Relaxed structures from a DFT study of these cases:
- GeCl4 adsorbed on amorphous SiO2 with 4.1 OH per nm²
- the reaction O-H* + GeCl4 → O-GeCl3* + HCl on amorphous SiO2 with 4.1 OH per nm²

They can include metastable forms and reference structures, such as a clean host or a free molecule. Learned potentials proposed many of the starting structures, and made any amorphous part.

A slab (Cl4GeH12O60Si29), relaxed in r2SCAN+rVV10 with the first 34 atoms held:
106
Lattice="12.0481 0 0 -0.1842 12.0409 0 0 0 27.5" pbc="T T F"
H 6.495 8.504 6
H 1.397 2.37 6.221
H 5.891 4.253 6.189
H 11.44 11.547 6.236
O 0.269 11.59 6.618
O 0.771 2.226 6.933
O 8.161 3.645 7.092
H 10.634 4.226 7.212
Si 6.606 3.958 7.436
Si 6.571 8.685 7.449
Si 0.771 0.764 7.654
O 7.192 10.182 7.744
H 2.94 4.14 7.884
Si 9.444 3.98 8.027
O 5.941 2.668 8.148
O 7.549 7.546 8.092
O 5.076 8.57 8.086
O 2.237 0.405 8.21
O 6.488 5.182 8.481
O 9.145 0.083 8.704
O 11.695 0.874 8.784
O 9.067 5.368 8.81
O 3.884 10.753 8.875
O 9.703 2.679 8.951
Si 7.654 6.183 8.968
Si 7.948 10.878 9
Si 3.326 0.06 9.346
Si 10.2 1.178 9.301
Si 4.285 9.267 9.312
O 8.806 9.659 9.647
O 2.968 8.441 9.835
O 6.863 11.426 10.101
O 5.329 9.28 10.562
O 2.308 11.819 10.685
Si 3.014 4.293 9.329
O 3.006 5.889 9.464
O 4.471 1.165 9.661
Si 5.366 2.516 9.671
O 4.384 3.748 9.989
O 1.806 3.583 10.147
O 7.319 6.418 10.536
Si 2.847 7.021 10.572
O 6.528 2.627 10.813
O 10.353 1.093 10.901
Si 9.194 9.47 11.215
O 1.399 6.801 11.273
O 11.731 3.273 11.55
O 10.682 9.99 11.494
O 4.13 7.029 11.579
Si 1.299 3.309 11.663
O 8.996 7.957 11.717
Si 7.107 11.491 11.705
O 9.047 3.182 11.768
Si 10.454 2.361 11.913
Si 4.957 8.402 11.911
O 7.97 0.861 12.025
Si 7.616 2.434 12.005
Si 7.65 7.081 11.966
Si 2.009 0.285 12.14
O 8.178 10.36 12.104
O 1.954 1.918 12.217
O 0.328 11.792 12.359
O 6.403 7.997 12.491
O 1.688 4.581 12.624
Si 1.169 6.126 12.734
O 5.865 11.331 12.728
O 3.965 9.261 12.849
Si 11.438 10.57 12.798
O 7.925 6.045 13.171
O 11.706 6.146 13.341
O 0.26 9.318 13.332
O 2.754 11.621 13.271
O 10.721 1.825 13.405
O 7.156 2.753 13.523
O 1.961 7.164 13.716
O 10.385 11.205 13.88
Si 3.366 10.277 13.958
Si 1.176 8.452 14.359
Si 5.948 11.285 14.381
Si 10.311 0.683 14.463
Cl 4.581 4.589 14.531
H 8.006 10.418 14.512
Si 8.228 6.457 14.729
O 9.691 7.187 14.745
O 8.748 0.893 14.794
Si 11.186 6.612 14.831
Si 7.406 1.839 14.871
O 2.285 9.492 14.888
O 7.121 10.262 14.863
O 4.566 10.687 14.938
O 6.226 0.738 14.954
H 7.009 8.327 15.133
O 7.097 7.392 15.371
O 0.129 7.781 15.404
O 8.35 5.11 15.634
O 11.26 0.946 15.748
Cl 1.643 3.147 15.706
O 11.111 5.334 15.837
H 11.864 4.738 15.929
H 9.261 4.936 15.927
H 7.581 3.69 16.06
O 7.377 2.741 16.184
Ge 3.371 4.296 16.233
H 11.192 0.373 16.513
Cl 2.695 6.157 16.983
Cl 4.419 3.254 17.73

A slab (Cl4GeH12O60Si29), relaxed in r2SCAN+rVV10 with the first 34 atoms held:
106
Lattice="12.0481 0 0 -0.1842 12.0409 0 0 0 27.5" pbc="T T F"
H 6.495 8.504 6
H 1.397 2.37 6.221
H 5.891 4.253 6.189
H 11.44 11.547 6.236
O 0.269 11.59 6.618
O 0.771 2.226 6.933
O 8.161 3.645 7.092
H 10.634 4.226 7.212
Si 6.606 3.958 7.436
Si 6.571 8.685 7.449
Si 0.771 0.764 7.654
O 7.192 10.182 7.744
H 2.94 4.14 7.884
Si 9.444 3.98 8.027
O 5.941 2.668 8.148
O 7.549 7.546 8.092
O 5.076 8.57 8.086
O 2.237 0.405 8.21
O 6.488 5.182 8.481
O 9.145 0.083 8.704
O 11.695 0.874 8.784
O 9.067 5.368 8.81
O 3.884 10.753 8.875
O 9.703 2.679 8.951
Si 7.654 6.183 8.968
Si 7.948 10.878 9
Si 3.326 0.06 9.346
Si 10.2 1.178 9.301
Si 4.285 9.267 9.312
O 8.806 9.659 9.647
O 2.968 8.441 9.835
O 6.863 11.426 10.101
O 5.329 9.28 10.562
O 2.308 11.819 10.685
Si 3.014 4.298 9.331
O 3.018 5.894 9.463
O 4.472 1.164 9.661
Si 5.366 2.515 9.67
O 4.381 3.745 9.99
O 1.801 3.607 10.159
O 7.318 6.419 10.535
Si 2.851 7.022 10.575
O 6.531 2.629 10.808
O 10.354 1.091 10.902
Si 9.198 9.47 11.213
O 1.407 6.79 11.281
O 10.69 9.985 11.482
O 11.732 3.269 11.565
O 4.132 7.033 11.585
Si 1.299 3.316 11.674
O 8.997 7.958 11.716
Si 7.111 11.492 11.705
O 9.052 3.179 11.772
Si 10.456 2.352 11.922
Si 4.958 8.407 11.914
O 7.97 0.864 12.027
Si 7.618 2.436 12.002
Si 7.649 7.084 11.965
Si 2.013 0.289 12.139
O 8.185 10.363 12.102
O 1.962 1.922 12.209
O 0.334 11.795 12.359
O 6.405 8.002 12.492
O 1.683 4.579 12.652
Si 1.173 6.129 12.749
O 5.871 11.333 12.732
Si 11.444 10.568 12.786
O 3.97 9.269 12.851
O 7.919 6.046 13.17
O 11.708 6.164 13.348
O 0.269 9.317 13.32
O 2.763 11.632 13.269
O 10.716 1.806 13.413
O 7.149 2.762 13.516
O 1.967 7.172 13.723
O 10.38 11.194 13.858
Si 3.372 10.289 13.959
Si 1.184 8.467 14.358
Si 5.952 11.295 14.385
Si 10.3 0.652 14.467
H 8.017 10.433 14.544
Cl 4.547 4.47 14.578
Si 8.228 6.472 14.722
O 9.69 7.2 14.726
O 8.744 0.912 14.798
Si 11.189 6.642 14.833
Si 7.402 1.852 14.865
O 2.291 9.506 14.887
O 7.125 10.276 14.874
O 4.571 10.696 14.941
O 6.222 0.752 14.953
H 7.015 8.345 15.137
O 7.1 7.407 15.366
O 0.137 7.803 15.409
Cl 1.806 2.545 15.563
O 8.359 5.127 15.632
O 11.221 0.716 15.794
O 11.128 5.373 15.86
H 7.583 3.71 16.042
H 9.258 4.983 15.971
O 7.385 2.761 16.174
Ge 3.303 3.915 16.186
H 11.954 5.085 16.265
H 11.058 1.408 16.437
Cl 2.276 5.648 16.902
Cl 4.415 3.079 17.761

A slab (Cl4GeH12O60Si29), relaxed in r2SCAN+rVV10 with the first 34 atoms held:
106
Lattice="12.0481 0 0 -0.1842 12.0409 0 0 0 27.5" pbc="T T F"
H 6.495 8.504 6
H 1.397 2.37 6.221
H 5.891 4.253 6.189
H 11.44 11.547 6.236
O 0.269 11.59 6.618
O 0.771 2.226 6.933
O 8.161 3.645 7.092
H 10.634 4.226 7.212
Si 6.606 3.958 7.436
Si 6.571 8.685 7.449
Si 0.771 0.764 7.654
O 7.192 10.182 7.744
H 2.94 4.14 7.884
Si 9.444 3.98 8.027
O 5.941 2.668 8.148
O 7.549 7.546 8.092
O 5.076 8.57 8.086
O 2.237 0.405 8.21
O 6.488 5.182 8.481
O 9.145 0.083 8.704
O 11.695 0.874 8.784
O 9.067 5.368 8.81
O 3.884 10.753 8.875
O 9.703 2.679 8.951
Si 7.654 6.183 8.968
Si 7.948 10.878 9
Si 3.326 0.06 9.346
Si 10.2 1.178 9.301
Si 4.285 9.267 9.312
O 8.806 9.659 9.647
O 2.968 8.441 9.835
O 6.863 11.426 10.101
O 5.329 9.28 10.562
O 2.308 11.819 10.685
Si 3.013 4.297 9.331
O 3.013 5.893 9.464
O 4.472 1.164 9.661
Si 5.366 2.516 9.67
O 4.381 3.746 9.99
O 1.801 3.602 10.157
O 7.318 6.419 10.536
Si 2.849 7.022 10.575
O 6.531 2.628 10.808
O 10.354 1.091 10.902
Si 9.198 9.47 11.213
O 1.404 6.794 11.281
O 10.69 9.986 11.482
O 11.732 3.268 11.566
O 4.131 7.033 11.584
Si 1.299 3.315 11.673
O 8.997 7.958 11.716
Si 7.111 11.491 11.705
O 9.052 3.179 11.775
Si 10.455 2.351 11.923
Si 4.958 8.406 11.913
O 7.969 0.863 12.028
Si 7.617 2.436 12.002
Si 7.649 7.084 11.965
Si 2.014 0.288 12.139
O 8.184 10.363 12.103
O 1.962 1.922 12.21
O 0.334 11.795 12.359
O 6.404 8.001 12.492
O 1.684 4.581 12.647
Si 1.172 6.13 12.747
O 5.871 11.332 12.731
O 3.968 9.268 12.85
Si 11.443 10.568 12.786
O 7.921 6.046 13.17
O 0.267 9.317 13.321
O 2.763 11.632 13.27
O 10.717 1.805 13.414
O 11.708 6.161 13.35
O 7.145 2.762 13.516
O 1.966 7.171 13.724
O 10.379 11.196 13.857
Si 3.371 10.287 13.959
Si 1.182 8.466 14.358
Si 5.952 11.292 14.384
Si 10.297 0.652 14.468
H 8.015 10.425 14.534
Cl 4.536 4.452 14.576
Si 8.228 6.468 14.724
O 9.69 7.197 14.731
O 8.742 0.916 14.8
Si 11.189 6.639 14.835
Si 7.397 1.852 14.865
O 2.29 9.504 14.887
O 7.125 10.273 14.873
O 4.571 10.692 14.941
O 6.221 0.749 14.952
H 7.013 8.34 15.139
O 7.098 7.402 15.367
O 0.136 7.801 15.409
Cl 1.734 2.614 15.558
O 8.358 5.122 15.632
O 11.217 0.717 15.796
O 11.127 5.37 15.861
H 7.576 3.709 16.045
H 9.258 4.974 15.965
O 7.375 2.76 16.176
Ge 3.281 3.93 16.186
H 11.954 5.042 16.23
H 11.019 1.373 16.466
Cl 2.31 5.685 16.918
Cl 4.373 3.038 17.744

A slab (Cl4GeH12O60Si29), relaxed in r2SCAN+rVV10 with the first 34 atoms held:
106
Lattice="12.0481 0 0 -0.1842 12.0409 0 0 0 27.5" pbc="T T F"
H 6.495 8.504 6
H 1.397 2.37 6.221
H 5.891 4.253 6.189
H 11.44 11.547 6.236
O 0.269 11.59 6.618
O 0.771 2.226 6.933
O 8.161 3.645 7.092
H 10.634 4.226 7.212
Si 6.606 3.958 7.436
Si 6.571 8.685 7.449
Si 0.771 0.764 7.654
O 7.192 10.182 7.744
H 2.94 4.14 7.884
Si 9.444 3.98 8.027
O 5.941 2.668 8.148
O 7.549 7.546 8.092
O 5.076 8.57 8.086
O 2.237 0.405 8.21
O 6.488 5.182 8.481
O 9.145 0.083 8.704
O 11.695 0.874 8.784
O 9.067 5.368 8.81
O 3.884 10.753 8.875
O 9.703 2.679 8.951
Si 7.654 6.183 8.968
Si 7.948 10.878 9
Si 3.326 0.06 9.346
Si 10.2 1.178 9.301
Si 4.285 9.267 9.312
O 8.806 9.659 9.647
O 2.968 8.441 9.835
O 6.863 11.426 10.101
O 5.329 9.28 10.562
O 2.308 11.819 10.685
Si 3.014 4.294 9.33
O 3.002 5.889 9.467
O 4.471 1.166 9.661
Si 5.366 2.516 9.671
O 4.385 3.75 9.988
O 1.807 3.583 10.15
O 7.319 6.417 10.536
Si 2.845 7.022 10.575
O 6.527 2.628 10.814
O 10.354 1.092 10.901
Si 9.195 9.47 11.215
O 1.401 6.801 11.284
O 11.731 3.275 11.547
O 10.684 9.989 11.494
O 4.13 7.03 11.579
Si 1.298 3.31 11.665
O 8.997 7.957 11.716
Si 7.11 11.49 11.705
O 9.048 3.182 11.766
Si 10.455 2.361 11.911
Si 4.957 8.403 11.911
O 7.972 0.861 12.022
Si 7.618 2.433 12.005
Si 7.65 7.082 11.966
Si 2.011 0.286 12.14
O 8.181 10.361 12.104
O 1.953 1.919 12.22
O 0.333 11.789 12.359
O 6.403 7.999 12.491
O 1.686 4.578 12.631
Si 1.169 6.123 12.745
O 5.869 11.331 12.731
O 3.966 9.26 12.85
Si 11.444 10.565 12.796
O 7.921 6.049 13.174
O 0.267 9.31 13.323
O 2.761 11.626 13.269
O 10.723 1.823 13.401
O 11.706 6.15 13.353
O 7.162 2.748 13.525
O 1.965 7.159 13.726
O 10.396 11.2 13.884
Si 3.37 10.282 13.956
Si 1.181 8.454 14.36
Si 5.953 11.284 14.383
Si 10.324 0.68 14.463
Cl 4.767 4.917 14.456
H 8.016 10.43 14.536
Si 8.222 6.47 14.731
O 9.685 7.202 14.736
O 8.758 0.88 14.791
Si 11.18 6.63 14.836
Si 7.421 1.832 14.87
O 2.285 9.501 14.885
O 7.125 10.26 14.866
O 4.571 10.686 14.938
O 6.238 0.735 14.959
H 7.016 8.349 15.135
O 7.097 7.412 15.373
O 0.131 7.793 15.408
O 8.343 5.128 15.643
O 11.275 0.949 15.744
O 11.094 5.369 15.863
Cl 1.921 3.707 15.953
H 9.25 4.96 15.95
H 7.594 3.689 16.053
H 11.89 4.863 16.064
O 7.408 2.737 16.18
Ge 3.693 4.876 16.27
H 11.217 0.368 16.504
Cl 3.151 6.825 16.883
Cl 4.806 3.953 17.798

A slab (Cl4GeH12O60Si29), relaxed in r2SCAN+rVV10 with the first 34 atoms held:
106
Lattice="12.0481 0 0 -0.1842 12.0409 0 0 0 27.5" pbc="T T F"
H 6.495 8.504 6
H 1.397 2.37 6.221
H 5.891 4.253 6.189
H 11.44 11.547 6.236
O 0.269 11.59 6.618
O 0.771 2.226 6.933
O 8.161 3.645 7.092
H 10.634 4.226 7.212
Si 6.606 3.958 7.436
Si 6.571 8.685 7.449
Si 0.771 0.764 7.654
O 7.192 10.182 7.744
H 2.94 4.14 7.884
Si 9.444 3.98 8.027
O 5.941 2.668 8.148
O 7.549 7.546 8.092
O 5.076 8.57 8.086
O 2.237 0.405 8.21
O 6.488 5.182 8.481
O 9.145 0.083 8.704
O 11.695 0.874 8.784
O 9.067 5.368 8.81
O 3.884 10.753 8.875
O 9.703 2.679 8.951
Si 7.654 6.183 8.968
Si 7.948 10.878 9
Si 3.326 0.06 9.346
Si 10.2 1.178 9.301
Si 4.285 9.267 9.312
O 8.806 9.659 9.647
O 2.968 8.441 9.835
O 6.863 11.426 10.101
O 5.329 9.28 10.562
O 2.308 11.819 10.685
Si 3.011 4.292 9.327
O 3.005 5.888 9.459
O 4.471 1.164 9.66
Si 5.364 2.516 9.669
O 4.379 3.745 9.988
O 1.798 3.582 10.137
O 7.324 6.419 10.537
Si 2.849 7.019 10.568
O 6.527 2.629 10.808
O 10.352 1.098 10.903
Si 9.195 9.475 11.216
O 1.401 6.794 11.269
O 10.68 9.999 11.509
O 11.726 3.279 11.553
O 4.133 7.025 11.573
Si 1.295 3.305 11.653
O 9 7.963 11.716
Si 7.106 11.494 11.705
O 9.039 3.184 11.779
Si 10.447 2.365 11.917
Si 4.96 8.397 11.909
O 7.964 0.866 12.027
Si 7.604 2.438 12.009
Si 7.657 7.081 11.967
Si 2.011 0.278 12.142
O 8.179 10.365 12.105
O 1.946 1.912 12.205
O 0.337 11.777 12.383
O 6.405 7.992 12.491
O 1.704 4.573 12.616
Si 1.183 6.118 12.732
O 5.865 11.327 12.728
O 3.964 9.255 12.842
Si 11.427 10.57 12.822
O 7.949 6.05 13.17
O 11.725 6.122 13.348
O 2.768 11.622 13.269
O 10.718 1.832 13.41
O 0.223 9.305 13.374
O 7.118 2.757 13.518
O 1.971 7.167 13.704
O 10.374 11.219 13.899
Si 3.371 10.272 13.954
Si 1.177 8.44 14.366
Si 5.951 11.279 14.381
Si 10.292 0.7 14.475
H 8.015 10.421 14.494
Si 8.254 6.448 14.731
O 8.728 0.931 14.788
Si 11.213 6.577 14.844
O 9.723 7.166 14.763
Si 7.371 1.851 14.871
O 2.285 9.488 14.88
O 7.136 10.268 14.861
O 4.575 10.664 14.936
O 6.209 0.731 14.956
H 7.04 8.324 15.138
Cl 1.796 3.181 15.355
O 7.131 7.389 15.376
O 0.167 7.733 15.426
O 8.366 5.091 15.623
O 11.212 0.96 15.781
O 11.131 5.287 15.835
H 11.853 4.649 15.879
H 9.274 4.909 15.918
H 7.554 3.696 16.063
O 7.305 2.757 16.181
H 11.311 0.264 16.433
Cl 2.153 0.046 16.838
Ge 2.248 2.138 17.157
Cl 4.203 2.652 17.74
Cl 0.832 2.706 18.623

A slab (Cl4GeH12O60Si29), relaxed in r2SCAN+rVV10 with the first 34 atoms held:
106
Lattice="12.0481 0 0 -0.1842 12.0409 0 0 0 27.5" pbc="T T F"
H 6.495 8.504 6
H 1.397 2.37 6.221
H 5.891 4.253 6.189
H 11.44 11.547 6.236
O 0.269 11.59 6.618
O 0.771 2.226 6.933
O 8.161 3.645 7.092
H 10.634 4.226 7.212
Si 6.606 3.958 7.436
Si 6.571 8.685 7.449
Si 0.771 0.764 7.654
O 7.192 10.182 7.744
H 2.94 4.14 7.884
Si 9.444 3.98 8.027
O 5.941 2.668 8.148
O 7.549 7.546 8.092
O 5.076 8.57 8.086
O 2.237 0.405 8.21
O 6.488 5.182 8.481
O 9.145 0.083 8.704
O 11.695 0.874 8.784
O 9.067 5.368 8.81
O 3.884 10.753 8.875
O 9.703 2.679 8.951
Si 7.654 6.183 8.968
Si 7.948 10.878 9
Si 3.326 0.06 9.346
Si 10.2 1.178 9.301
Si 4.285 9.267 9.312
O 8.806 9.659 9.647
O 2.968 8.441 9.835
O 6.863 11.426 10.101
O 5.329 9.28 10.562
O 2.308 11.819 10.685
Si 3.011 4.292 9.328
O 3.009 5.889 9.457
O 4.472 1.163 9.66
Si 5.365 2.515 9.669
O 4.379 3.744 9.989
O 1.798 3.588 10.144
O 7.323 6.419 10.536
Si 2.851 7.019 10.568
O 6.53 2.626 10.806
O 10.348 1.092 10.903
Si 9.198 9.474 11.215
O 1.404 6.791 11.27
O 10.685 9.994 11.5
O 11.727 3.268 11.562
O 4.134 7.025 11.573
Si 1.296 3.305 11.66
O 9 7.961 11.716
Si 7.105 11.49 11.705
O 9.042 3.176 11.787
Si 10.449 2.353 11.925
Si 4.959 8.399 11.909
O 7.956 0.863 12.042
Si 7.604 2.437 12.011
Si 7.655 7.083 11.966
Si 2.014 0.279 12.143
O 8.182 10.365 12.103
O 1.954 1.914 12.21
O 0.339 11.78 12.377
O 6.405 7.996 12.49
O 1.696 4.573 12.627
Si 1.179 6.122 12.734
O 5.863 11.317 12.726
O 3.96 9.253 12.842
Si 11.428 10.572 12.814
O 7.941 6.051 13.17
O 11.717 6.131 13.343
O 2.769 11.622 13.269
O 10.717 1.813 13.416
O 0.226 9.31 13.368
O 7.11 2.767 13.516
O 1.965 7.17 13.708
O 10.366 11.223 13.875
Si 3.37 10.271 13.954
Si 1.172 8.447 14.368
Si 5.95 11.277 14.378
Si 10.28 0.682 14.485
H 8.019 10.419 14.502
Si 8.242 6.457 14.73
O 8.727 0.961 14.816
Si 11.203 6.588 14.837
O 9.712 7.171 14.76
O 6.205 0.733 14.944
Si 7.357 1.862 14.87
O 2.285 9.49 14.883
O 7.137 10.273 14.864
O 4.576 10.661 14.936
H 7.036 8.337 15.141
Cl 1.76 3.176 15.389
O 7.119 7.399 15.37
O 0.159 7.739 15.423
O 8.349 5.102 15.627
O 11.187 0.781 15.82
O 11.125 5.293 15.826
H 11.873 4.687 15.881
H 9.256 4.922 15.924
H 7.516 3.71 16.063
O 7.281 2.767 16.182
H 10.863 1.295 16.563
Cl 2.304 0.096 16.912
Ge 2.022 2.153 17.241
Cl 3.692 2.969 18.23
Cl 0.275 2.509 18.41

A slab (Cl3GeH11O60Si29), relaxed in r2SCAN+rVV10 with the first 34 atoms held:
104
Lattice="12.0481 0 0 -0.1842 12.0409 0 0 0 27.5" pbc="T T F"
H 6.495 8.504 6
H 1.397 2.37 6.221
H 5.891 4.253 6.189
H 11.44 11.547 6.235
O 0.269 11.591 6.618
O 0.771 2.226 6.933
O 8.161 3.645 7.092
H 10.633 4.226 7.212
Si 6.606 3.958 7.436
Si 6.571 8.685 7.449
Si 0.771 0.764 7.654
O 7.192 10.182 7.743
H 2.94 4.14 7.884
Si 9.444 3.98 8.027
O 5.941 2.668 8.148
O 7.549 7.546 8.092
O 5.076 8.57 8.086
O 2.237 0.405 8.21
O 6.488 5.182 8.481
O 9.145 0.083 8.704
O 11.695 0.874 8.784
O 9.067 5.368 8.81
O 3.884 10.753 8.875
O 9.703 2.679 8.951
Si 7.654 6.183 8.968
Si 7.948 10.878 9
Si 3.326 0.06 9.347
Si 10.2 1.178 9.301
Si 4.285 9.267 9.312
O 8.806 9.659 9.647
O 2.968 8.441 9.835
O 6.863 11.426 10.101
O 5.329 9.28 10.562
O 2.308 11.819 10.685
Si 3.016 4.298 9.33
O 3.013 5.893 9.456
O 4.471 1.164 9.66
Si 5.362 2.516 9.666
O 4.388 3.751 9.987
O 1.814 3.586 10.153
O 7.313 6.425 10.53
Si 2.848 7.019 10.573
O 6.525 2.617 10.812
O 10.333 1.09 10.904
Si 9.201 9.468 11.214
O 1.407 6.781 11.275
O 11.733 3.269 11.531
O 10.683 9.996 11.505
O 4.137 7.026 11.572
Si 1.301 3.311 11.668
O 8.996 7.958 11.713
Si 7.104 11.481 11.702
O 9.04 3.178 11.759
Si 10.454 2.366 11.904
Si 4.959 8.399 11.911
Si 7.611 2.439 12.001
Si 7.652 7.078 11.963
Si 2.006 0.279 12.143
O 7.933 0.858 12.084
O 8.186 10.364 12.103
O 1.95 1.913 12.219
O 0.326 11.79 12.373
O 6.407 7.996 12.495
O 1.69 4.572 12.64
Si 1.168 6.122 12.748
O 5.854 11.277 12.707
Si 11.422 10.578 12.819
O 3.965 9.251 12.853
O 7.934 6.019 13.139
O 11.707 6.15 13.338
O 2.758 11.613 13.268
O 10.713 1.843 13.399
O 0.223 9.328 13.379
O 7.152 2.788 13.526
O 1.959 7.179 13.709
O 10.346 11.239 13.872
Si 3.354 10.264 13.961
Si 1.156 8.444 14.379
H 7.995 10.296 14.412
Si 5.952 11.221 14.353
Si 10.342 0.707 14.482
Si 8.262 6.371 14.71
O 9.696 7.139 14.736
Si 7.395 1.829 14.823
O 7.136 10.224 14.847
O 6.263 0.692 14.892
O 8.808 1.046 14.904
Si 11.199 6.561 14.859
O 2.275 9.488 14.89
O 4.566 10.671 14.938
H 7.002 8.19 15.192
O 7.106 7.251 15.397
O 0.137 7.743 15.423
O 8.52 5.008 15.544
O 11.332 0.77 15.753
H 7.827 4.38 15.795
O 11.268 5.282 15.842
H 10.388 4.908 16.008
O 7.173 2.776 16.135
H 11.452 1.604 16.211
Cl 4.176 2.408 17.086
Ge 6.226 2.416 17.575
Cl 6.836 0.547 18.342
Cl 6.673 3.979 18.912

A slab (Cl3GeH11O60Si29), relaxed in r2SCAN+rVV10 with the first 34 atoms held:
104
Lattice="12.0481 0 0 -0.1842 12.0409 0 0 0 27.5" pbc="T T F"
H 6.495 8.504 6
H 1.397 2.37 6.221
H 5.891 4.253 6.189
H 11.44 11.547 6.236
O 0.269 11.59 6.618
O 0.771 2.226 6.933
O 8.161 3.645 7.092
H 10.634 4.226 7.212
Si 6.606 3.958 7.436
Si 6.571 8.685 7.449
Si 0.771 0.764 7.654
O 7.192 10.182 7.744
H 2.94 4.14 7.884
Si 9.444 3.98 8.027
O 5.941 2.668 8.148
O 7.549 7.546 8.092
O 5.076 8.57 8.086
O 2.237 0.405 8.21
O 6.488 5.182 8.481
O 9.145 0.083 8.704
O 11.695 0.874 8.784
O 9.067 5.368 8.81
O 3.884 10.753 8.875
O 9.703 2.679 8.951
Si 7.654 6.183 8.968
Si 7.948 10.878 9.001
Si 3.326 0.06 9.347
Si 10.2 1.178 9.301
Si 4.285 9.267 9.312
O 8.806 9.659 9.647
O 2.968 8.441 9.835
O 6.863 11.426 10.101
O 5.329 9.28 10.562
O 2.308 11.819 10.685
Si 3.009 4.296 9.331
O 3.003 5.891 9.46
O 4.473 1.165 9.662
Si 5.362 2.518 9.669
O 4.384 3.751 9.987
O 1.807 3.582 10.156
O 7.314 6.424 10.531
Si 2.847 7.02 10.576
O 6.52 2.627 10.823
O 10.329 1.083 10.903
Si 9.208 9.468 11.211
O 1.409 6.785 11.288
O 11.732 3.253 11.548
O 10.698 9.98 11.487
O 4.14 7.025 11.57
Si 1.301 3.305 11.673
O 8.998 7.96 11.71
Si 7.107 11.477 11.703
O 9.042 3.171 11.769
Si 10.452 2.35 11.916
Si 4.958 8.399 11.91
Si 7.609 2.442 12.011
Si 7.651 7.085 11.96
Si 2.011 0.277 12.144
O 7.923 0.86 12.087
O 8.202 10.374 12.1
O 1.955 1.91 12.222
O 0.332 11.783 12.367
O 6.408 8.006 12.49
O 1.688 4.567 12.642
O 5.859 11.266 12.709
Si 1.171 6.117 12.757
O 3.959 9.247 12.85
Si 11.444 10.554 12.8
O 7.93 6.038 13.148
O 11.709 6.152 13.348
O 0.257 9.307 13.347
O 2.763 11.612 13.27
O 10.703 1.809 13.406
O 7.172 2.784 13.549
O 1.972 7.162 13.724
O 10.37 11.196 13.861
Si 3.357 10.26 13.961
Si 1.17 8.436 14.377
Si 5.952 11.228 14.355
Si 10.351 0.656 14.479
H 8.02 10.357 14.482
Si 8.25 6.436 14.71
O 9.699 7.174 14.735
Si 7.418 1.797 14.824
O 6.25 0.702 14.887
O 8.804 0.957 14.888
Si 11.194 6.577 14.862
O 2.281 9.485 14.894
O 7.14 10.241 14.861
O 4.571 10.664 14.936
H 7.025 8.295 15.154
O 7.109 7.355 15.367
O 0.139 7.757 15.422
O 8.46 5.09 15.582
H 7.773 4.415 15.666
O 11.318 0.714 15.764
O 11.255 5.308 15.856
H 10.387 4.923 16.04
O 7.304 2.744 16.149
H 11.274 1.477 16.346
Ge 7.802 2.405 17.796
Cl 9.851 2.946 17.991
Cl 7.554 0.356 18.214
Cl 6.631 3.624 19.04

A slab (Cl4GeH12O60Si29), relaxed in r2SCAN+rVV10 with the first 34 atoms held:
106
Lattice="12.0481 0 0 -0.1842 12.0409 0 0 0 27.5" pbc="T T F"
H 6.495 8.504 6
H 1.397 2.37 6.221
H 5.891 4.253 6.189
H 11.44 11.547 6.236
O 0.269 11.59 6.618
O 0.771 2.226 6.933
O 8.161 3.645 7.092
H 10.634 4.226 7.212
Si 6.606 3.958 7.436
Si 6.571 8.685 7.449
Si 0.771 0.764 7.654
O 7.192 10.182 7.744
H 2.94 4.14 7.884
Si 9.444 3.98 8.027
O 5.941 2.668 8.148
O 7.549 7.546 8.092
O 5.076 8.57 8.086
O 2.237 0.405 8.21
O 6.488 5.182 8.481
O 9.145 0.083 8.704
O 11.695 0.874 8.784
O 9.067 5.368 8.81
O 3.884 10.753 8.875
O 9.703 2.679 8.951
Si 7.654 6.183 8.968
Si 7.948 10.878 9
Si 3.326 0.06 9.346
Si 10.2 1.178 9.301
Si 4.285 9.267 9.312
O 8.806 9.659 9.647
O 2.968 8.441 9.835
O 6.863 11.426 10.101
O 5.329 9.28 10.562
O 2.308 11.819 10.685
Si 3.019 4.3 9.329
O 3.026 5.896 9.456
O 4.472 1.163 9.66
Si 5.364 2.514 9.668
O 4.387 3.748 9.989
O 1.81 3.602 10.154
O 7.31 6.424 10.53
Si 2.85 7.02 10.572
O 6.524 2.617 10.816
O 10.344 1.091 10.902
Si 9.194 9.466 11.215
O 1.404 6.782 11.266
O 11.733 3.274 11.537
O 10.676 9.996 11.499
O 4.131 7.031 11.581
Si 1.3 3.318 11.668
O 8.993 7.954 11.714
Si 7.104 11.485 11.703
O 9.046 3.179 11.756
Si 10.458 2.365 11.907
Si 4.959 8.402 11.914
Si 7.62 2.433 11.997
Si 7.648 7.075 11.964
Si 2.004 0.285 12.138
O 7.959 0.856 12.06
O 8.173 10.355 12.106
O 1.954 1.92 12.207
O 0.321 11.801 12.361
O 6.404 7.995 12.497
O 1.683 4.58 12.644
Si 1.159 6.13 12.739
O 5.855 11.319 12.717
Si 11.425 10.581 12.805
O 3.972 9.263 12.856
O 7.919 6.015 13.143
O 11.697 6.168 13.325
O 2.748 11.619 13.269
O 10.718 1.838 13.402
O 0.243 9.337 13.351
O 7.164 2.77 13.52
O 1.956 7.181 13.703
O 10.355 11.231 13.865
Si 3.353 10.274 13.961
Si 1.157 8.452 14.366
H 7.981 10.325 14.418
Si 5.942 11.262 14.365
Si 10.335 0.695 14.476
Cl 4.619 4.535 14.536
Si 8.254 6.378 14.712
O 9.681 7.165 14.717
Si 7.401 1.836 14.841
Si 11.183 6.585 14.843
O 6.239 0.727 14.927
O 8.796 1.016 14.877
O 2.279 9.488 14.889
O 7.123 10.258 14.854
O 4.557 10.697 14.94
H 6.996 8.202 15.184
O 7.097 7.264 15.394
O 0.124 7.767 15.406
Cl 1.931 2.583 15.545
O 8.533 5.034 15.557
O 11.307 0.754 15.763
H 7.892 4.337 15.791
O 11.25 5.31 15.831
H 10.366 4.935 15.983
Ge 3.336 4.044 16.139
O 7.306 2.796 16.15
H 11.354 1.565 16.274
H 6.477 2.793 16.647
Cl 2.379 5.755 16.895
Cl 4.506 3.186 17.72
